Relaxed structures: Imma Zn2SnO4(011) [spinel (111)] on I-42d MgGeP2(100)

2 cells of Zn2SnO4(011) on 1 of MgGeP2(100), with [100] along [010]; the film is strained by −0.8% and −4.0% in the plane and +1.7% along its normal. The learned potential PET-MAD placed the film on the substrate, for up to three pairs of terminations. DFT then relaxed up to 6 Å on each side of the interface, with the rest of the substrate held and the rest of the film rigid, and the same atoms of each slab alone.

The strained slab of Imma Zn2SnO4(011) [spinel (111)] alone (80 O, 20 Sn and 40 Zn atoms), relaxed in r2SCAN+rVV10:
140
Lattice="5.7457 0 0 0 10.5878 0 0 0 38.4" pbc="T T F"
O 1.107 3.143 6.5
O 3.98 8.437 6.5
O 3.979 4.787 6.589
O 1.107 10.081 6.589
Zn 1.26 1.347 7.157
Zn 4.133 6.641 7.157
Sn 2.112 4.6 7.369
Sn 4.985 9.894 7.369
Zn 4.959 3.334 7.567
Zn 2.086 8.628 7.568
O 4.91 1.274 7.757
O 2.037 6.568 7.758
O 0.58 4.17 8.884
O 3.453 9.464 8.884
O 3.261 3.88 8.951
O 0.388 9.174 8.952
O 1.82 1.334 9.089
O 4.693 6.628 9.089
Zn 0.533 0.247 10.139
Zn 3.318 0.433 10.121
Sn 1.809 3.071 10.132
Zn 3.406 5.541 10.139
Zn 0.447 5.728 10.121
Sn 4.682 8.364 10.132
O 1.894 4.81 11.238
O 4.766 10.104 11.238
O 0.476 2.135 11.409
O 3.224 2.139 11.392
O 0.351 7.433 11.392
O 3.349 7.429 11.41
O 4.789 4.961 11.471
O 1.916 10.255 11.471
Zn 4.732 3.181 12.182
Zn 1.859 8.475 12.182
Sn 1.859 1.265 12.703
Sn 4.732 6.559 12.703
Zn 1.859 4.641 13.226
Zn 4.732 9.935 13.226
O 0.491 0.378 14
O 3.227 0.38 14
O 1.857 2.845 13.98
O 0.354 5.674 14
O 3.364 5.672 14
O 4.73 8.139 13.98
O 4.731 3.059 14.151
O 1.858 8.353 14.151
Zn 0.419 2.101 15.277
Zn 3.292 2.105 15.277
Sn 4.733 4.751 15.276
Zn 0.42 7.399 15.277
Zn 3.292 7.395 15.277
Sn 1.861 10.045 15.276
O 1.857 1.148 16.404
O 4.73 6.441 16.404
O 4.729 1.361 16.576
O 0.353 3.829 16.553
O 3.364 3.829 16.553
O 1.857 6.655 16.576
O 0.492 9.123 16.553
O 3.226 9.123 16.553
Zn 1.859 4.859 17.33
Zn 4.732 10.153 17.33
Sn 4.732 2.943 17.851
Sn 1.859 8.237 17.851
Zn 1.859 1.026 18.374
Zn 4.732 6.32 18.374
O 0.354 2.058 19.148
O 3.364 2.056 19.148
O 4.73 4.523 19.128
O 0.491 7.35 19.148
O 3.227 7.352 19.148
O 1.857 9.817 19.128
O 1.858 4.737 19.299
O 4.731 10.031 19.299
Sn 4.733 1.135 20.424
Zn 0.42 3.784 20.426
Zn 3.292 3.779 20.425
Sn 1.861 6.429 20.424
Zn 0.419 9.073 20.425
Zn 3.292 9.078 20.426
O 4.73 2.826 21.552
O 1.857 8.12 21.552
O 0.353 0.213 21.701
O 3.364 0.213 21.701
O 1.857 3.04 21.724
O 0.492 5.507 21.701
O 3.226 5.507 21.701
O 4.729 8.334 21.724
Zn 1.859 1.244 22.478
Zn 4.732 6.537 22.478
Sn 1.859 4.621 22.998
Sn 4.732 9.915 22.998
Zn 4.732 2.704 23.522
Zn 1.859 7.998 23.522
O 4.73 0.907 24.276
O 0.491 3.735 24.296
O 3.227 3.737 24.296
O 1.857 6.201 24.276
O 0.354 9.031 24.296
O 3.364 9.028 24.296
O 1.858 1.121 24.447
O 4.731 6.415 24.447
Zn 0.42 0.168 25.573
Zn 3.292 0.163 25.573
Sn 1.861 2.813 25.572
Zn 0.419 5.457 25.573
Zn 3.292 5.462 25.573
Sn 4.733 8.107 25.572
O 1.858 4.507 26.69
O 4.731 9.802 26.689
O 0.505 1.899 26.847
O 3.212 1.897 26.847
O 0.34 7.191 26.847
O 3.378 7.192 26.846
O 4.731 4.777 26.878
O 1.857 10.072 26.878
Zn 4.732 2.952 27.52
Zn 1.86 8.246 27.52
Sn 1.857 1.048 28.194
Sn 4.731 6.343 28.194
Zn 1.858 4.402 28.635
Zn 4.733 9.696 28.634
O 4.733 2.818 29.411
O 1.863 8.112 29.41
O 0.458 0.131 29.473
O 3.26 0.131 29.469
O 1.858 2.637 29.499
O 0.385 5.425 29.472
O 3.331 5.424 29.469
O 4.733 7.932 29.499
Sn 4.731 4.434 30.679
Sn 1.86 9.727 30.678
Zn 0.386 1.867 30.785
Zn 3.339 1.867 30.774
Zn 0.459 7.163 30.781
Zn 3.252 7.159 30.779
O 1.865 0.864 31.695
O 4.729 6.159 31.696
O 4.735 2.829 31.89
O 1.855 8.121 31.89

The interface (14 Ge, 14 Mg, 80 O, 28 P, 20 Sn and 40 Zn atoms), relaxed in r2SCAN+rVV10:
196
Lattice="5.7457 0 0 0 10.5878 0 0 0 60.48" pbc="T T F"
P 3.9 5.692 7.152
P 2.239 4.255 7.333
Ge 3.332 2.536 8.589
Ge 0.035 5.057 8.645
Mg 3.176 7.465 8.781
Mg 5.265 0.74 9.002
P 1.728 1.377 9.945
P 1.16 6.672 9.952
P 4.499 3.845 10.143
P 4.306 9.283 10.162
Mg 2.848 5.29 11.452
Ge 0.003 7.956 11.487
Ge 2.838 10.586 11.464
Mg 0.169 2.516 11.616
P 1.436 9.264 12.754
P 4.136 1.323 12.927
P 4.483 6.617 12.927
P 1.436 3.97 13.1
Mg 0 0 14.364
Ge 2.873 2.647 14.364
Ge 0 5.294 14.364
Mg 2.873 7.941 14.364
P 4.309 3.97 15.627
P 1.61 1.323 15.8
P 1.263 6.617 15.8
P 4.309 9.264 15.973
Ge 2.873 0 17.236
Mg 0 2.647 17.236
Mg 2.873 5.294 17.236
Ge 0 7.941 17.236
P 1.436 9.264 18.5
P 4.136 1.323 18.673
P 4.483 6.617 18.673
P 1.436 3.97 18.846
Mg 0 0 20.109
Ge 2.873 2.647 20.109
Ge 0 5.294 20.109
Mg 2.873 7.941 20.109
P 4.309 3.97 21.372
P 1.61 1.323 21.546
P 1.263 6.617 21.546
P 4.295 9.273 21.716
Mg 5.647 2.518 22.926
Mg 2.954 5.406 22.901
Ge 0.04 8.043 22.995
Ge 2.872 10.553 23.033
P 1.518 3.902 24.239
P 4.44 6.774 24.424
P 1.364 9.381 24.395
P 4.129 1.24 24.498
Ge 5.669 5.095 25.363
Ge 2.44 2.317 25.758
Mg 2.685 7.811 25.958
Mg 0.121 0.61 26.334
P 4.339 3.635 26.671
P 1.418 5.644 27.03
O 5.434 2.574 27.189
O 2.645 8.345 27.815
O 4.221 4.556 27.932
O 5.588 10.08 27.907
Zn 0.605 3.992 28.498
Zn 4.056 9.256 28.604
Sn 1.128 7.359 28.827
Sn 3.447 1.797 28.96
Zn 0.673 10.565 29.61
Zn 3.726 5.205 29.758
O 5.24 6.323 30.214
O 4.906 1.034 30.327
O 3.535 3.37 30.317
O 2.214 6.304 30.273
O 0.823 8.718 30.255
O 2.157 0.921 30.411
O 0.703 3.694 30.38
O 3.692 8.998 30.507
Sn 0.781 5.402 31.519
Zn 5.099 7.982 31.53
Sn 3.622 0.094 31.629
Zn 2.136 2.696 31.593
Zn 5.013 2.74 31.576
Zn 2.225 8.022 31.601
O 3.597 1.783 32.735
O 0.783 7.067 32.686
O 2.125 4.469 32.813
O 5.15 4.479 32.811
O 0.72 2.013 32.868
O 3.659 7.295 32.871
O 2.253 9.739 32.868
O 5.015 9.761 32.861
Zn 0.766 0.212 33.62
Zn 3.639 5.506 33.62
Sn 0.767 3.59 34.141
Sn 3.64 8.883 34.141
Zn 3.639 1.672 34.665
Zn 0.766 6.966 34.665
O 2.134 2.703 35.439
O 5.145 2.705 35.438
O 0.769 5.17 35.419
O 2.272 7.999 35.438
O 5.007 7.997 35.439
O 3.642 10.464 35.419
O 0.768 0.09 35.59
O 3.64 5.384 35.59
Sn 0.765 1.782 36.715
Zn 2.206 4.426 36.716
Zn 5.079 4.43 36.716
Sn 3.638 7.075 36.715
Zn 2.206 9.724 36.716
Zn 5.079 9.72 36.716
O 0.769 3.472 37.843
O 3.641 8.766 37.843
O 2.134 0.86 37.992
O 5.145 0.859 37.992
O 3.642 3.686 38.014
O 2.272 6.153 37.992
O 5.007 6.154 37.992
O 0.769 8.98 38.014
Zn 3.639 1.89 38.768
Zn 0.766 7.184 38.768
Sn 3.64 5.268 39.289
Sn 0.767 10.562 39.289
Zn 0.766 3.351 39.813
Zn 3.639 8.645 39.813
O 0.769 1.554 40.567
O 2.272 4.383 40.586
O 5.007 4.381 40.587
O 3.642 6.848 40.567
O 2.134 9.675 40.587
O 5.145 9.677 40.586
O 3.64 1.768 40.738
O 0.768 7.062 40.738
Zn 2.206 0.81 41.864
Zn 5.079 0.815 41.864
Sn 3.638 3.46 41.863
Zn 2.206 6.109 41.864
Zn 5.079 6.104 41.864
Sn 0.765 8.754 41.863
O 3.641 5.151 42.991
O 0.769 10.445 42.991
O 2.272 2.538 43.14
O 5.007 2.538 43.14
O 2.134 7.832 43.14
O 5.145 7.832 43.14
O 3.642 0.071 43.162
O 0.769 5.365 43.162
Zn 0.766 3.568 43.916
Zn 3.639 8.862 43.916
Sn 3.64 1.652 44.437
Sn 0.767 6.946 44.437
Zn 3.639 5.029 44.961
Zn 0.766 10.323 44.961
O 2.272 0.768 45.734
O 5.007 0.765 45.735
O 3.642 3.232 45.715
O 2.134 6.059 45.735
O 5.145 6.062 45.734
O 0.769 8.526 45.715
O 0.768 3.446 45.886
O 3.64 8.74 45.886
Zn 2.206 2.493 47.012
Zn 5.079 2.488 47.012
Sn 0.765 5.138 47.011
Zn 2.206 7.782 47.012
Zn 5.079 7.787 47.012
Sn 3.638 10.432 47.011
O 3.64 1.538 48.129
O 0.767 6.832 48.128
O 0.767 1.809 48.317
O 2.118 4.223 48.286
O 5.158 4.223 48.285
O 3.643 7.102 48.318
O 2.287 9.517 48.285
O 4.994 9.518 48.285
Zn 3.637 5.277 48.959
Zn 0.767 10.572 48.959
Sn 0.766 3.373 49.632
Sn 3.641 8.668 49.632
Zn 3.635 1.432 50.074
Zn 0.761 6.726 50.073
O 3.632 5.142 50.85
O 0.773 10.435 50.849
O 2.165 2.455 50.909
O 5.109 2.455 50.908
O 0.762 4.962 50.937
O 2.236 7.748 50.903
O 5.037 7.75 50.916
O 3.64 10.256 50.938
Sn 0.762 1.464 52.117
Sn 3.633 6.758 52.118
Zn 2.243 4.188 52.218
Zn 5.035 4.193 52.217
Zn 2.145 9.482 52.203
Zn 5.098 9.488 52.234
O 0.765 3.188 53.134
O 3.617 8.482 53.135
O 3.64 5.152 53.329
O 0.746 10.446 53.329

The strained slab of Imma Zn2SnO4(011) [spinel (111)] alone (80 O, 20 Sn and 40 Zn atoms), relaxed in r2SCAN+rVV10:
140
Lattice="5.7457 0 0 0 10.5878 0 0 0 40.32" pbc="T T F"
O 1.78 1.956 7.452
O 4.654 7.25 7.452
O 4.496 3.593 7.652
O 1.623 8.887 7.653
Zn 0.487 3.072 8.163
Zn 3.36 8.367 8.163
Sn 3.413 2.101 8.511
Sn 0.541 7.395 8.511
Zn 3.791 5.116 8.911
Zn 0.918 10.41 8.911
O 4.879 0.832 9.307
O 2.007 6.126 9.307
O 2.263 0.873 9.884
O 5.135 6.167 9.884
O 3.356 3.463 10.004
O 0.483 8.757 10.004
O 0.594 3.533 10.074
O 3.466 8.827 10.074
Sn 3.766 0.023 10.986
Sn 0.893 5.317 10.986
Zn 2.016 2.495 11.151
Zn 4.888 7.789 11.151
Zn 4.825 2.932 11.261
Zn 1.952 8.226 11.261
O 3.637 1.679 12.195
O 0.764 6.973 12.195
O 2.157 4.441 12.372
O 5.18 4.527 12.408
O 5.03 9.735 12.373
O 2.307 9.821 12.408
O 0.655 1.995 12.459
O 3.528 7.289 12.459
Zn 0.774 0.219 13.162
Zn 3.647 5.513 13.162
Sn 0.774 3.597 13.683
Sn 3.647 8.891 13.683
Zn 3.647 1.68 14.206
Zn 0.774 6.973 14.206
O 2.141 2.71 14.981
O 5.152 2.712 14.98
O 0.776 5.177 14.961
O 2.279 8.006 14.98
O 5.014 8.004 14.981
O 3.649 10.471 14.961
O 0.775 0.097 15.132
O 3.648 5.391 15.132
Sn 0.772 1.789 16.257
Zn 2.214 4.433 16.258
Zn 5.086 4.438 16.258
Sn 3.645 7.083 16.257
Zn 2.213 9.732 16.258
Zn 5.086 9.727 16.258
O 0.776 3.48 17.385
O 3.649 8.774 17.385
O 2.141 0.867 17.534
O 5.153 0.867 17.534
O 2.28 6.161 17.534
O 5.014 6.161 17.534
O 3.649 3.694 17.556
O 0.776 8.988 17.556
Zn 3.647 1.897 18.31
Zn 0.774 7.191 18.31
Sn 3.647 5.275 18.831
Sn 0.774 10.569 18.831
Zn 0.774 3.358 19.354
Zn 3.647 8.652 19.354
O 0.776 1.561 20.109
O 2.279 4.391 20.128
O 5.014 4.388 20.129
O 3.649 6.855 20.109
O 2.141 9.682 20.129
O 5.152 9.684 20.128
O 3.648 1.775 20.28
O 0.775 7.069 20.28
Zn 2.214 0.817 21.406
Zn 5.086 0.822 21.406
Sn 3.645 3.467 21.405
Zn 2.213 6.116 21.406
Zn 5.086 6.111 21.406
Sn 0.772 8.761 21.405
O 3.649 5.158 22.533
O 0.776 10.452 22.533
O 3.649 0.078 22.704
O 2.28 2.545 22.682
O 5.014 2.546 22.682
O 0.776 5.372 22.704
O 2.141 7.84 22.682
O 5.153 7.839 22.682
Zn 0.774 3.576 23.458
Zn 3.647 8.87 23.458
Sn 3.647 1.659 23.979
Sn 0.774 6.954 23.979
Zn 3.647 5.036 24.502
Zn 0.774 10.33 24.502
O 2.279 0.775 25.276
O 5.014 0.773 25.277
O 3.649 3.24 25.257
O 2.141 6.067 25.277
O 5.152 6.069 25.276
O 0.776 8.534 25.257
O 0.775 3.454 25.428
O 3.648 8.748 25.428
Zn 2.213 2.5 26.554
Zn 5.086 2.496 26.554
Sn 0.772 5.146 26.553
Zn 2.214 7.789 26.554
Zn 5.086 7.794 26.554
Sn 3.645 10.439 26.553
O 3.647 1.546 27.67
O 0.775 6.84 27.67
O 2.126 4.23 27.828
O 5.165 4.23 27.827
O 2.294 9.524 27.826
O 5.001 9.525 27.827
O 0.775 1.816 27.858
O 3.651 7.109 27.859
Zn 3.644 5.284 28.501
Zn 0.774 10.579 28.5
Sn 0.773 3.38 29.174
Sn 3.649 8.675 29.174
Zn 3.643 1.439 29.616
Zn 0.768 6.734 29.615
O 5.117 2.462 30.45
O 3.64 5.149 30.391
O 2.244 7.755 30.445
O 0.78 10.443 30.39
O 2.172 2.462 30.451
O 0.769 4.969 30.479
O 5.044 7.757 30.457
O 3.647 10.263 30.48
Sn 0.769 1.471 31.659
Sn 3.64 6.765 31.659
Zn 2.153 9.489 31.745
Zn 2.25 4.195 31.76
Zn 5.042 4.2 31.759
Zn 5.106 9.495 31.776
O 0.773 3.195 32.675
O 3.624 8.489 32.677
O 3.647 5.159 32.871
O 0.753 10.453 32.871

The interface (14 Ge, 14 Mg, 80 O, 28 P, 20 Sn and 40 Zn atoms), relaxed in r2SCAN+rVV10:
196
Lattice="5.7457 0 0 0 10.5878 0 0 0 60.48" pbc="T T F"
P 0.768 8.489 6.888
P 5 6.987 7.092
Mg 2.767 7.796 8.304
Ge 2.406 3.184 8.578
Mg 0.284 10.153 8.649
Ge 5.506 5.594 8.77
P 4.334 3.839 9.696
P 1.694 1.324 9.843
P 1.367 6.554 10.092
P 4.221 9.187 10.092
Mg 0.039 2.579 11.375
Mg 2.969 5.184 11.448
Ge 0.014 7.936 11.401
Ge 2.885 10.585 11.397
P 1.436 9.264 12.67
P 4.136 1.323 12.843
P 4.483 6.617 12.843
P 1.436 3.97 13.017
Mg 0 0 14.28
Ge 2.873 2.647 14.28
Ge 0 5.294 14.28
Mg 2.873 7.941 14.28
P 4.309 3.97 15.543
P 1.61 1.323 15.716
P 1.263 6.617 15.716
P 4.309 9.264 15.889
Ge 2.873 0 17.153
Mg 0 2.647 17.153
Mg 2.873 5.294 17.153
Ge 0 7.941 17.153
P 1.436 9.264 18.416
P 4.136 1.323 18.589
P 4.483 6.617 18.589
P 1.436 3.97 18.762
Mg 0 0 20.025
Ge 2.873 2.647 20.025
Ge 0 5.294 20.025
Mg 2.873 7.941 20.025
P 4.309 3.97 21.289
P 1.61 1.323 21.462
P 1.263 6.617 21.462
P 4.269 9.348 21.665
Mg 2.626 5.078 22.804
Mg 5.663 2.469 22.937
Ge 5.712 7.969 22.862
Ge 2.853 0.07 23.001
P 4.291 6.509 23.947
P 1.353 9.358 24.216
P 4.109 1.302 24.617
P 1.318 3.814 24.582
Ge 5.141 4.905 25.385
Mg 2.864 7.827 25.522
Ge 3.214 3.179 25.826
Mg 0.158 0.066 26.1
O 1.6 6.753 26.44
P 0.16 6.518 26.871
P 4.776 8.388 27.077
O 3.067 2.989 27.573
O 0.719 0.788 27.819
O 0.145 5.918 28.324
Zn 2.184 1.661 28.657
Sn 4.774 0.319 28.968
Sn 2.284 5.457 29.039
Zn 4.569 7.359 29.063
Zn 5.047 3.561 30.188
Zn 1.957 8.839 30.298
O 0.39 9.867 30.418
O 5.007 1.721 30.485
O 0.894 4.541 30.456
O 2.085 6.99 30.503
O 2.133 1.917 30.641
O 3.544 4.568 30.672
O 3.499 9.821 30.698
O 4.928 7.218 30.862
Zn 0.677 0.973 31.752
Zn 3.552 0.991 31.809
Sn 2.141 3.616 31.797
Zn 0.663 6.235 31.802
Zn 3.473 6.276 31.913
Sn 4.921 8.986 31.864
O 4.993 0.086 32.962
O 2.065 5.306 32.959
O 2.085 0.273 33.114
O 0.741 2.732 33.059
O 3.486 2.711 33.096
O 4.98 5.557 33.139
O 0.59 8.048 33.078
O 3.583 8.02 33.143
Zn 4.975 3.77 33.875
Zn 2.102 9.064 33.875
Sn 2.102 1.854 34.395
Sn 4.975 7.147 34.395
Zn 2.102 5.23 34.919
Zn 4.975 10.524 34.919
O 0.735 0.969 35.693
O 3.47 0.967 35.693
O 2.105 3.434 35.673
O 0.597 6.261 35.693
O 3.608 6.263 35.693
O 4.977 8.728 35.673
O 4.976 3.648 35.844
O 2.103 8.942 35.844
Sn 2.101 0.046 36.969
Zn 0.669 2.694 36.97
Zn 3.542 2.69 36.97
Sn 4.974 5.34 36.969
Zn 0.669 7.984 36.97
Zn 3.542 7.988 36.97
O 2.104 1.736 38.097
O 4.977 7.03 38.097
O 0.597 4.418 38.246
O 3.608 4.417 38.246
O 0.735 9.711 38.246
O 3.47 9.712 38.246
O 4.978 1.95 38.268
O 2.105 7.244 38.268
Zn 4.975 0.154 39.023
Zn 2.102 5.448 39.023
Sn 4.975 3.532 39.543
Sn 2.102 8.826 39.543
Zn 2.102 1.615 40.067
Zn 4.975 6.909 40.067
O 0.597 2.645 40.841
O 3.608 2.647 40.84
O 4.977 5.112 40.821
O 0.735 7.941 40.84
O 3.47 7.939 40.841
O 2.105 10.406 40.821
O 4.976 0.032 40.992
O 2.103 5.326 40.992
Sn 4.974 1.724 42.117
Zn 0.669 4.368 42.118
Zn 3.542 4.373 42.118
Sn 2.101 7.018 42.117
Zn 0.669 9.667 42.118
Zn 3.542 9.662 42.118
O 4.977 3.415 43.245
O 2.104 8.709 43.245
O 0.597 0.802 43.394
O 3.608 0.802 43.394
O 2.105 3.629 43.416
O 0.735 6.096 43.394
O 3.47 6.096 43.394
O 4.978 8.923 43.416
Zn 2.102 1.833 44.171
Zn 4.975 7.126 44.171
Sn 2.102 5.21 44.691
Sn 4.975 10.504 44.691
Zn 4.975 3.293 45.215
Zn 2.102 8.587 45.215
O 4.977 1.496 45.969
O 0.735 4.326 45.988
O 3.47 4.324 45.989
O 2.105 6.79 45.969
O 0.597 9.617 45.989
O 3.608 9.62 45.988
O 2.103 1.71 46.14
O 4.976 7.004 46.14
Zn 0.669 0.752 47.266
Zn 3.542 0.757 47.266
Sn 2.101 3.402 47.265
Zn 3.542 6.046 47.266
Zn 0.669 6.051 47.266
Sn 4.974 8.696 47.265
O 2.103 5.096 48.382
O 4.976 10.39 48.383
O 0.748 2.487 48.539
O 3.454 2.487 48.54
O 0.584 7.782 48.539
O 3.622 7.781 48.539
O 2.103 0.073 48.571
O 4.979 5.366 48.572
Zn 4.973 3.541 49.213
Zn 2.103 8.836 49.213
Sn 2.101 1.637 49.886
Sn 4.977 6.932 49.887
Zn 2.097 4.99 50.327
Zn 4.971 10.284 50.328
O 4.968 3.406 51.104
O 2.108 8.7 51.103
O 0.699 0.719 51.162
O 3.5 0.719 51.163
O 2.097 3.226 51.192
O 0.627 6.014 51.17
O 3.572 6.012 51.157
O 4.976 8.52 51.193
Sn 4.968 5.022 52.372
Sn 2.098 10.316 52.371
Zn 0.625 2.457 52.472
Zn 3.579 2.452 52.472
Zn 3.481 7.746 52.457
Zn 0.688 7.752 52.488
O 2.101 1.452 53.388
O 4.952 6.746 53.389
O 4.976 3.416 53.583
O 2.082 8.71 53.583
